Relaxed structures from a DFT study of interstitial C in SiC (F-43m)

They can include metastable forms and reference structures, such as a clean host or a free molecule. Learned potentials proposed many of the starting structures, and made any amorphous part.

A periodic cell (C129Si128, charge +1, net moment 1 μB), relaxed in DD-r2SCAN (15.3% exact exchange):
257
Lattice="-8.6887 8.6887 8.6887 8.6887 -8.6887 8.6887 8.6887 8.6887 -8.6887" pbc="T T T"
C 7.603 7.609 -7.603
Si 8.694 6.531 -6.519
C 7.602 5.445 -5.43
Si 8.703 4.388 -4.339
Si 6.51 6.531 -4.341
Si 6.514 10.857 -4.344
C 11.95 3.261 -3.259
C 5.417 5.451 -3.253
C 9.783 5.453 -3.252
C 7.602 7.609 -3.257
C 5.426 9.775 -3.255
C 7.601 3.317 -3.231
Si 4.331 2.182 -2.172
Si 10.861 4.347 -2.177
Si 4.334 6.532 -2.164
Si 8.689 6.531 -2.168
Si 2.164 8.693 -2.162
Si 6.514 8.693 -2.169
Si 4.341 10.858 -2.168
Si 2.174 13.035 -2.173
Si 6.505 4.388 -2.144
C 5.428 3.264 -1.092
C 9.768 3.253 -1.104
C 14.117 3.252 -1.09
C 3.255 5.433 -1.084
C 11.944 5.427 -1.088
C 7.604 5.45 -1.076
C 1.08 7.608 -1.068
C 5.429 7.609 -1.081
C 3.255 9.775 -1.077
C 5.43 11.941 -1.083
C 1.087 11.952 -1.08
Si 0.001 0.004 -0.002
Si 13.03 0.002 -0.004
Si 2.174 2.17 -0.004
Si 6.516 2.174 -0.007
Si 10.852 2.168 -0.01
Si 15.203 2.168 -0.002
Si 4.342 4.346 0.001
Si 8.684 4.342 -0.007
Si 13.023 4.329 -0.008
Si 2.172 6.514 0.005
Si 6.515 6.527 0.008
Si 10.851 6.51 -0.005
Si -0.012 8.693 0.015
Si 4.346 8.69 0.005
Si 2.185 10.871 0
Si 6.517 10.859 0.004
C 3.269 -1.076 1.08
C 11.939 -1.077 1.081
C 1.089 1.086 1.084
C 5.436 1.086 1.078
C 9.768 1.086 1.078
C 14.115 1.086 1.084
C 3.265 3.249 1.081
C 11.936 3.248 1.08
C 7.601 3.256 1.078
C 1.095 5.408 1.08
C 5.434 5.428 1.084
C 9.769 5.422 1.082
C 3.262 7.599 1.087
C 7.603 7.606 1.091
C 1.079 9.79 1.119
C 5.431 9.775 1.09
C 3.269 11.959 1.087
C 1.099 14.139 1.082
Si 0.151 11.086 2.096
Si 8.685 -2.167 2.17
Si 13.021 -2.154 2.171
Si 4.365 -2.149 2.169
Si 2.179 0.005 2.169
Si 6.522 0.005 2.169
Si 10.852 0.005 2.17
Si 15.202 0.004 2.172
Si 0.002 2.168 2.172
Si 4.352 2.167 2.17
Si 8.682 2.167 2.169
Si 13.025 2.167 2.169
Si 2.183 4.326 2.171
Si 6.519 4.34 2.17
Si 10.839 4.321 2.169
Si 0.015 6.472 2.167
Si 4.352 6.507 2.173
Si 8.686 6.512 2.171
Si 2.192 8.68 2.182
Si 6.517 8.689 2.176
Si 4.352 10.866 2.172
Si 2.231 13.096 2.166
C 1.174 7.505 3.245
C 7.602 -3.253 3.258
C 3.292 -3.22 3.262
C 11.912 -3.22 3.255
C 1.091 -1.079 3.258
C 5.443 -1.073 3.259
C 9.761 -1.073 3.257
C 14.113 -1.079 3.259
C -1.087 1.086 3.258
C 3.265 1.086 3.258
C 7.602 1.086 3.258
C 11.939 1.086 3.258
C 5.443 3.246 3.257
C 9.761 3.246 3.259
C 1.091 3.251 3.259
C 14.113 3.251 3.258
C -1.087 5.416 3.258
C 3.292 5.392 3.255
C 7.602 5.426 3.258
C 11.912 5.392 3.262
C 5.432 7.597 3.259
C 9.772 7.597 3.258
C -1.087 9.122 3.258
C 3.266 9.775 3.258
C -1.087 10.428 3.258
C 1.174 12.044 3.272
Si 4.352 -4.335 4.344
Si 8.686 -4.339 4.346
Si 2.183 -2.154 4.346
Si 6.519 -2.167 4.347
Si 10.839 -2.149 4.348
Si 0.002 0.004 4.345
Si 4.352 0.005 4.347
Si 8.682 0.005 4.348
Si 13.025 0.005 4.347
Si 2.179 2.167 4.348
Si 6.522 2.167 4.348
Si 10.852 2.167 4.347
Si 0.005 4.329 4.348
Si 4.365 4.321 4.348
Si 8.685 4.34 4.347
Si 13.021 4.326 4.346
Si -2.188 6.472 4.35
Si 6.518 6.512 4.346
Si 10.852 6.507 4.344
Si 4.352 8.683 4.345
Si 8.687 8.689 4.341
Si 2.192 10.869 4.335
Si 12.973 -4.281 4.35
Si 2.231 6.453 4.35
Si 0.151 8.463 4.421
Si -2.324 11.086 4.421
C 11.935 -5.418 5.43
C 5.434 -3.256 5.433
C 9.769 -3.25 5.435
C 3.265 -1.077 5.435
C 7.601 -1.084 5.439
C 11.936 -1.076 5.437
C 1.089 1.086 5.433
C 5.436 1.086 5.439
C 9.768 1.086 5.439
C 3.269 3.248 5.437
C 11.939 3.249 5.435
C -1.086 3.252 5.432
C 7.603 3.256 5.439
C -3.268 5.408 5.437
C 1.099 5.41 5.435
C 5.435 5.422 5.435
C 9.77 5.428 5.433
C 3.269 7.59 5.43
C 7.601 7.606 5.426
C -3.252 9.79 5.398
C 1.079 9.759 5.398
C 5.431 9.775 5.427
C -1.085 7.544 5.458
Si 6.515 -4.355 6.509
Si 10.851 -4.338 6.522
Si 4.342 -2.174 6.516
Si 8.684 -2.17 6.524
Si 2.174 0.002 6.521
Si 6.516 -0.002 6.524
Si 0.001 2.168 6.519
Si 4.352 2.168 6.526
Si 8.688 2.174 6.524
Si -2.174 4.33 6.521
Si 2.181 4.329 6.525
Si 6.52 4.342 6.524
Si -4.345 6.514 6.512
Si 0.01 6.473 6.544
Si 4.353 6.51 6.522
Si 8.689 6.527 6.509
Si -2.161 8.693 6.502
Si 2.184 8.679 6.517
Si 6.517 8.691 6.513
Si -0.012 10.857 6.502
Si 4.346 10.86 6.512
C 9.774 -5.436 7.599
C 7.604 -3.278 7.593
C 1.086 -1.08 7.606
C 5.428 -1.092 7.608
C -1.087 1.086 7.606
C 3.261 1.086 7.612
C 7.602 1.086 7.617
C 1.087 3.252 7.607
C 5.436 3.253 7.621
C -5.428 5.434 7.601
C -1.088 5.41 7.613
C 3.26 5.427 7.605
C 7.601 5.45 7.593
C -3.253 7.608 7.584
C 1.087 7.597 7.597
C 5.43 7.608 7.599
C -5.428 9.775 7.594
C -1.087 9.775 7.589
C 3.255 9.774 7.594
Si 8.689 -4.359 8.685
Si 6.505 -2.216 8.661
Si -0.002 0.002 8.693
Si 4.331 -0.01 8.689
Si 2.169 2.171 8.694
Si 6.527 2.168 8.704
Si 0 4.334 8.697
Si 4.344 4.347 8.693
Si -4.336 4.351 8.684
Si 8.699 4.388 8.661
Si -6.508 6.532 8.681
Si -2.169 6.519 8.682
Si 2.174 6.515 8.69
Si 6.515 6.531 8.685
Si -4.337 8.693 8.679
Si -0.001 8.687 8.682
C 7.601 -1.145 9.748
C 7.603 3.317 9.748
C 7.602 -5.437 9.774
C 5.417 -3.279 9.77
C 3.247 -1.099 9.775
C 1.084 1.086 9.779
C 5.437 1.071 9.808
C -1.087 3.255 9.78
C 3.254 3.261 9.776
C -3.253 5.439 9.77
C 1.082 5.433 9.772
C 5.421 5.453 9.769
C -1.086 7.605 9.767
Si 6.364 -0.225 10.785
Si 6.51 -4.359 10.858
Si 4.284 -2.236 10.855
Si 2.163 -0.005 10.861
Si -0.002 2.172 10.864
Si 4.323 2.181 10.871
Si -2.17 4.349 10.86
Si 2.163 4.353 10.862
Si 6.501 4.388 10.855
C -1.087 1.086 11.947
C 3.249 1.086 11.947
C -3.257 3.263 11.947
C 1.083 3.263 11.948
C 5.341 3.355 11.934
C 5.341 -1.183 11.96
Si 4.323 -0.008 13.023
Si -2.171 2.172 13.03
Si 2.163 2.177 13.034
C 3.254 -1.089 14.118
C 1.084 1.086 14.115
C -1.086 3.255 14.114
Si 2.169 0.001 15.2
Si -0.002 2.17 15.202
C 1.087 -1.08 16.287
C -1.087 1.086 16.289

A periodic cell (C129Si128, net moment 2 μB), relaxed in DD-r2SCAN (15.3% exact exchange):
257
Lattice="-8.6887 8.6887 8.6887 8.6887 -8.6887 8.6887 8.6887 8.6887 -8.6887" pbc="T T T"
Si 6.517 8.684 -6.513
C 5.43 7.605 -5.419
C 9.769 7.594 -5.431
C 7.602 9.771 -5.429
C 7.603 5.502 -5.334
Si 13.031 4.341 -4.339
Si 4.3 4.351 -4.286
Si 8.699 4.355 -4.305
Si 10.857 6.513 -4.341
Si 6.51 6.561 -4.286
Si 4.341 8.692 -4.341
Si 8.685 8.687 -4.339
C 3.255 7.605 -3.255
C 5.429 9.777 -3.255
C 3.23 3.257 -3.221
C 7.602 3.258 -3.242
C 11.974 3.259 -3.221
C 5.418 5.442 -3.231
C 9.783 5.439 -3.232
C 7.603 7.63 -3.221
Si 4.335 2.17 -2.155
Si 8.693 2.168 -2.159
Si 13.05 2.17 -2.152
Si 2.155 4.347 -2.153
Si 6.512 4.349 -2.159
Si 10.869 4.346 -2.155
Si 4.335 6.526 -2.155
Si 8.69 6.525 -2.155
Si 6.514 8.706 -2.153
Si 4.342 10.864 -2.177
C 3.251 1.083 -1.077
C 7.603 1.082 -1.077
C 11.957 1.081 -1.075
C 5.426 3.259 -1.077
C 9.778 3.257 -1.077
C 3.248 5.436 -1.075
C 7.601 5.434 -1.077
C 5.424 7.613 -1.075
C 3.249 9.78 -1.085
C 5.426 11.948 -1.087
Si 8.691 -0.006 0.005
Si 2.164 2.17 0.005
Si 6.514 2.17 0.004
Si 10.867 2.169 0.005
Si 4.338 4.347 0.005
Si 8.69 4.346 0.004
Si 2.162 6.525 0.003
Si 6.513 6.523 0.005
Si 4.336 8.698 0.003
Si 2.162 10.877 -0.005
Si 4.339 13.032 -0.003
Si 2.168 15.202 -0.007
C 1.079 1.081 1.086
C 5.426 1.082 1.086
C 9.779 1.082 1.087
C 14.126 1.081 1.087
C -1.086 3.258 1.086
C 3.251 3.258 1.086
C 7.602 3.258 1.086
C 11.953 3.258 1.086
C 1.079 5.436 1.087
C 5.426 5.435 1.087
C 9.779 5.435 1.086
C -1.086 7.609 1.086
C 3.248 7.612 1.088
C 7.602 7.609 1.086
C 1.06 9.801 1.104
C 5.425 9.782 1.087
C 3.252 11.947 1.086
C 1.06 14.093 1.068
C -1.086 16.285 1.086
C -1.086 11.947 1.772
Si 13.036 -2.176 2.18
Si 2.162 -0.008 2.17
Si 6.513 -0.006 2.168
Si 10.867 -0.006 2.169
Si -0.007 2.17 2.169
Si 4.338 2.169 2.168
Si 8.69 2.17 2.169
Si 13.041 2.17 2.168
Si -2.166 4.347 2.169
Si 2.164 4.347 2.168
Si 6.514 4.346 2.169
Si 10.867 4.347 2.168
Si -0.002 6.522 2.176
Si 4.338 6.523 2.169
Si 8.691 6.523 2.168
Si -2.156 8.698 2.178
Si 2.168 8.692 2.18
Si 6.514 8.697 2.168
Si 4.339 10.862 2.176
Si 2.162 13.017 2.178
Si -0.017 15.196 2.178
Si 0.085 10.776 2.396
Si -2.258 13.118 2.396
C 5.424 -1.096 3.248
C 9.777 -1.092 3.25
C 3.248 1.081 3.248
C 7.601 1.082 3.25
C 11.953 1.083 3.25
C -3.247 3.258 3.248
C 1.074 3.259 3.248
C 5.426 3.257 3.25
C 9.778 3.259 3.25
C 3.251 5.434 3.25
C 7.603 5.435 3.25
C 5.427 7.609 3.25
C 11.944 -3.258 3.269
C -1.086 5.435 3.26
C -3.254 7.612 3.258
C 1.086 7.6 3.269
C 3.26 9.774 3.269
C 5.426 11.946 3.26
C 3.249 14.114 3.258
C -1.087 9.704 3.355
C -3.33 11.947 3.355
C 1.157 11.947 3.355
Si 8.689 -4.346 4.344
Si 6.514 -2.189 4.325
Si 10.857 -2.17 4.348
Si 4.335 -0.009 4.328
Si 8.69 -0.009 4.327
Si -2.171 2.171 4.344
Si 2.155 2.17 4.325
Si 6.512 2.168 4.332
Si 10.869 2.17 4.327
Si -0.002 4.345 4.344
Si 4.335 4.346 4.328
Si 8.693 4.349 4.332
Si -2.17 6.519 4.349
Si 2.174 6.513 4.348
Si 6.514 6.526 4.328
Si -4.341 8.693 4.348
Si 4.347 8.686 4.348
Si 0.006 8.645 4.403
Si -2.183 10.85 4.383
Si 2.216 10.855 4.403
C 7.602 -5.43 5.431
C 5.429 -3.26 5.427
C 9.772 -3.258 5.434
C 3.255 -1.089 5.427
C 7.603 -1.113 5.394
C 1.084 1.086 5.427
C 5.418 1.074 5.404
C 9.783 1.078 5.404
C -1.086 3.258 5.431
C 3.23 3.259 5.394
C 7.602 3.258 5.415
C 11.974 3.257 5.394
C -3.257 5.431 5.427
C 1.086 5.428 5.434
C 5.422 5.439 5.404
C 9.786 5.442 5.404
C -5.428 7.605 5.427
C 3.261 7.6 5.434
C 7.601 7.63 5.394
C 5.432 9.774 5.434
C -1.087 7.575 5.468
C -3.267 9.766 5.457
C 1.097 9.763 5.457
Si 8.687 -6.517 6.517
Si 6.517 -4.343 6.517
Si 4.341 -2.175 6.514
Si 8.685 -2.17 6.512
Si 2.169 -0.002 6.514
Si 6.51 -0.044 6.459
Si 10.857 0.004 6.514
Si 0 2.174 6.517
Si 4.3 2.166 6.459
Si 8.699 2.162 6.478
Si -2.173 4.343 6.517
Si 2.174 4.341 6.512
Si 6.505 4.355 6.478
Si 10.904 4.351 6.459
Si -4.342 6.519 6.514
Si 0.002 6.5 6.536
Si 4.348 6.513 6.514
Si 8.694 6.561 6.459
Si -6.514 8.692 6.514
Si -2.174 8.68 6.534
Si 2.181 8.679 6.534
Si 6.519 8.687 6.512
C 7.603 1.015 7.507
C 5.359 3.259 7.507
C 9.846 3.258 7.507
C 7.602 5.502 7.507
C 5.442 -5.43 7.613
C 9.762 -5.431 7.613
C 3.264 -3.255 7.612
C 7.601 -3.254 7.601
C 1.089 -1.08 7.612
C 5.43 -1.088 7.592
C 9.769 -1.077 7.603
C -1.086 1.098 7.613
C 3.255 1.086 7.592
C 1.09 3.258 7.601
C -5.428 5.431 7.592
C -1.087 5.419 7.613
C 3.267 5.425 7.603
C -3.262 7.596 7.612
C 1.091 7.593 7.614
C 5.435 7.594 7.603
C 7.603 9.771 7.601
Si 6.431 2.087 8.466
Si 8.774 4.43 8.466
Si 6.522 -6.519 8.692
Si 4.352 -4.342 8.693
Si 8.682 -4.342 8.692
Si 2.178 -2.166 8.692
Si 6.517 -2.167 8.686
Si 0.002 0.008 8.693
Si 4.348 0.004 8.681
Si 8.672 0.01 8.683
Si -2.175 2.178 8.692
Si 2.177 2.173 8.686
Si 0.002 4.338 8.692
Si 4.354 4.328 8.683
Si -2.175 6.508 8.693
Si 2.18 6.507 8.692
Si 6.532 6.507 8.683
Si -4.351 8.682 8.692
Si 4.353 8.681 8.692
Si 8.687 8.684 8.686
C 7.602 3.258 9.09
C 5.437 -3.253 9.775
C 3.267 -1.077 9.773
C 1.091 1.093 9.775
C 5.456 1.112 9.757
C -1.086 3.258 9.775
C 3.264 3.258 9.775
C -3.264 5.424 9.775
C 1.091 5.424 9.775
C 5.456 5.404 9.793
C -5.44 7.593 9.773
C -1.086 7.596 9.775
C 3.267 7.593 9.777
Si 4.353 -2.164 10.858
Si 2.18 0.01 10.858
Si 0.002 2.179 10.858
Si 4.354 2.188 10.867
Si -2.175 4.338 10.858
Si 2.177 4.343 10.864
Si -4.353 6.507 10.858
Si 0.002 6.508 10.857
C 3.268 -3.253 11.937
C 1.091 -1.076 11.937
C -1.087 1.098 11.937
C 3.267 1.091 11.947
C 1.09 3.259 11.949
C -1.086 5.418 11.937
Si 4.361 -4.342 13.014
Si 2.181 -2.163 13.016
Si 0.002 0.017 13.014
Si -2.173 2.174 13.033
Si 2.174 2.175 13.038
C 1.086 1.088 14.116
C 1.086 -1.084 16.281

A periodic cell (C129Si128, charge +2), relaxed in r2SCAN:
257
Lattice="-8.7134 8.7134 8.7134 8.7134 -8.7134 8.7134 8.7134 8.7134 -8.7134" pbc="T T T"
C 11.981 5.441 -5.438
C 7.625 5.451 -5.447
C 5.45 7.626 -5.447
C 9.79 7.577 -5.386
C 7.576 9.791 -5.386
C 5.44 11.983 -5.438
Si 13.074 4.349 -4.351
Si 8.714 4.353 -4.355
Si 6.535 6.536 -4.355
Si 10.903 6.49 -4.306
Si 8.703 8.704 -4.309
Si 6.489 10.905 -4.306
C 11.98 3.266 -3.264
C 5.447 5.449 -3.27
C 7.617 7.618 -3.25
C 3.265 11.981 -3.264
C 9.797 5.429 -3.245
C 5.428 9.799 -3.245
Si 8.714 2.178 -2.179
Si 10.893 4.344 -2.164
Si 6.542 4.362 -2.184
Si 4.361 6.543 -2.184
Si 8.712 6.529 -2.163
Si 6.528 8.713 -2.163
Si 4.343 10.894 -2.164
C 7.622 1.09 -1.09
C 11.981 1.089 -1.09
C 5.449 3.269 -1.096
C 9.8 3.261 -1.083
C 7.622 5.443 -1.083
C 11.982 5.441 -1.083
C 3.268 5.45 -1.096
C 1.088 7.623 -1.09
C 5.441 7.623 -1.083
C 9.802 7.622 -1.083
C 3.26 9.802 -1.083
C 7.621 9.803 -1.084
C 5.439 11.983 -1.083
Si 2.326 2.327 -0.23
Si 4.371 0.005 0.002
Si 8.713 0.004 0.002
Si 6.541 2.18 -0.003
Si 10.89 2.175 0.002
Si 15.232 2.173 0.002
Si 0.004 4.372 0.002
Si 4.374 4.375 -0.012
Si 8.713 4.353 0.003
Si 13.068 4.353 0.003
Si 2.179 6.542 -0.003
Si 6.535 6.536 0.001
Si 10.892 6.531 0.005
Si 0.002 8.714 0.002
Si 4.352 8.714 0.003
Si 8.712 8.713 0.005
Si 2.174 10.891 0.002
Si 6.53 10.893 0.005
Si 4.352 13.069 0.003
Si 2.172 15.233 0.002
C 1.088 1.089 0.458
C 3.256 -1.079 1.102
C 7.621 -1.086 1.089
C 11.981 -1.086 1.09
C 16.347 -1.079 1.077
C 5.446 1.089 1.09
C 9.801 1.089 1.09
C 14.157 1.089 1.09
C -1.08 3.257 1.102
C 3.256 3.257 1.077
C 7.621 3.264 1.09
C 11.981 3.264 1.09
C 1.088 5.447 1.09
C 5.443 5.445 1.091
C 9.801 5.443 1.09
C -1.087 7.623 1.089
C 3.263 7.623 1.09
C 7.621 7.623 1.09
C 1.088 9.803 1.09
C 5.441 9.803 1.09
C -1.087 11.983 1.09
C 3.263 11.983 1.089
C 1.088 14.158 1.09
C 1.088 1.089 1.721
Si 8.713 -2.175 2.176
Si 13.068 -2.175 2.176
Si 6.541 -0.001 2.183
Si 10.89 0.004 2.177
Si 15.232 0.005 2.177
Si 4.371 2.173 2.177
Si 8.713 2.175 2.177
Si 13.062 2.18 2.183
Si 2.172 4.372 2.177
Si 6.535 4.353 2.176
Si 10.89 4.353 2.176
Si -0.003 6.542 2.183
Si 4.352 6.536 2.176
Si 8.711 6.531 2.174
Si -2.176 8.714 2.176
Si 2.174 8.714 2.177
Si 6.53 8.712 2.174
Si 0.002 10.891 2.177
Si 4.352 10.891 2.176
Si -2.176 13.069 2.176
Si 2.179 13.063 2.183
Si 0.004 15.233 2.177
Si 2.326 -0.149 2.409
Si -0.15 2.327 2.409
C 7.622 -3.264 3.263
C 11.982 -3.262 3.262
C 5.449 -1.091 3.275
C 9.8 -1.083 3.263
C 3.314 1.1 3.328
C 7.622 1.089 3.269
C 11.981 1.09 3.269
C 1.099 3.315 3.328
C 5.44 3.266 3.266
C 9.802 3.261 3.263
C 3.264 5.441 3.266
C 7.621 5.441 3.262
C 11.981 5.443 3.263
C -1.092 5.45 3.275
C 1.087 7.623 3.269
C 5.439 7.622 3.262
C 9.801 7.622 3.263
C -1.084 9.802 3.263
C 3.26 9.804 3.263
C 7.621 9.802 3.263
C -3.263 11.983 3.262
C 1.088 11.982 3.269
C 5.441 11.982 3.263
Si 10.893 -2.166 4.343
Si 8.71 4.344 4.343
Si 6.525 6.526 4.343
Si 10.891 6.529 4.342
Si 4.343 8.711 4.343
Si 8.708 8.709 4.341
Si -2.167 10.894 4.343
Si 6.528 10.892 4.342
Si 6.542 -2.184 4.363
Si 4.401 -0.013 4.407
Si 8.714 0.001 4.358
Si 13.065 0.002 4.359
Si 2.186 2.188 4.404
Si 6.537 2.177 4.359
Si 10.889 2.178 4.358
Si -0.014 4.402 4.407
Si 4.355 4.356 4.359
Si 13.061 4.362 4.363
Si -2.185 6.543 4.363
Si 2.175 6.539 4.359
Si -0.001 8.715 4.358
Si 2.176 10.89 4.358
C 5.447 -3.27 5.45
C 9.797 -3.251 5.425
C 7.624 -1.089 5.449
C 11.98 -1.088 5.443
C 9.801 1.089 5.446
C 7.623 3.266 5.443
C -3.271 5.448 5.449
C 5.442 5.443 5.443
C 9.805 5.429 5.425
C -1.091 7.626 5.449
C 3.265 7.624 5.443
C 7.616 7.617 5.432
C -3.252 9.799 5.425
C 1.088 9.803 5.446
C 5.428 9.806 5.425
C -1.089 11.981 5.443
C 3.273 -1.096 5.461
C 1.088 1.089 5.458
C 5.462 1.093 5.468
C -1.097 3.274 5.461
C 3.273 3.274 5.463
C 1.092 5.463 5.468
Si 6.535 -4.358 6.534
Si 10.903 -4.311 6.486
Si 4.364 -2.187 6.55
Si 8.714 -2.175 6.534
Si 6.547 -0.002 6.55
Si 10.89 0.002 6.535
Si 8.713 2.177 6.535
Si 6.529 4.349 6.53
Si -2.188 4.365 6.55
Si 10.889 4.353 6.534
Si -4.359 6.536 6.534
Si -0.003 6.548 6.55
Si 4.348 6.53 6.53
Si 8.699 6.49 6.486
Si -2.176 8.715 6.534
Si 2.176 8.714 6.535
Si 6.489 8.7 6.486
Si -4.313 10.905 6.485
Si 4.352 10.89 6.534
Si 2.182 -0.005 6.552
Si -0.006 2.183 6.552
Si 4.362 2.179 6.551
Si 2.178 4.363 6.551
C 5.45 -5.448 7.626
C 9.79 -5.399 7.565
C 7.625 -3.273 7.626
C 5.45 -1.091 7.63
C 3.269 1.089 7.63
C 7.629 1.09 7.63
C 1.087 3.27 7.63
C 5.448 3.269 7.63
C 9.801 3.269 7.624
C 3.267 5.449 7.63
C 7.621 5.441 7.618
C -5.449 5.451 7.626
C -1.093 5.451 7.63
C -3.274 7.626 7.626
C 1.089 7.631 7.63
C 5.44 7.623 7.618
C 9.813 7.577 7.565
C -5.4 9.791 7.565
C 7.576 9.814 7.565
Si 8.564 8.565 8.484
Si 6.537 -2.178 8.717
Si 4.359 -0.001 8.718
Si 2.178 2.179 8.718
Si 6.538 2.178 8.717
Si 8.711 4.35 8.71
Si -0.003 4.36 8.718
Si 4.355 4.356 8.715
Si -2.179 6.539 8.717
Si 2.176 6.539 8.717
Si 6.516 6.517 8.702
Si 4.348 8.712 8.71
C 5.446 -3.269 9.802
C 3.268 -1.091 9.803
C 1.088 1.089 9.803
C 5.448 1.089 9.803
C -1.092 3.269 9.803
C 3.268 3.269 9.803
C -3.27 5.447 9.802
C 1.088 5.449 9.803
C 5.446 5.447 9.804
Si 6.516 -4.339 10.904
Si 4.355 -2.178 10.891
Si 2.178 -0.001 10.888
Si -0.002 2.179 10.888
Si 4.359 2.18 10.888
Si -2.179 4.356 10.891
Si 2.178 4.36 10.888
Si -4.34 6.517 10.904
C 5.448 -1.09 11.976
C 3.269 1.09 11.976
C 1.088 3.27 11.976
Si 4.361 -0.001 13.055
Si 2.182 2.183 13.054
Si -0.002 4.363 13.055
Si 4.364 4.365 13.056
C 3.273 -1.096 14.143
C 1.088 1.089 14.148
C -1.097 3.274 14.143
C 3.273 3.274 14.145
Si 2.186 -0.009 15.202
Si -0.011 2.188 15.202
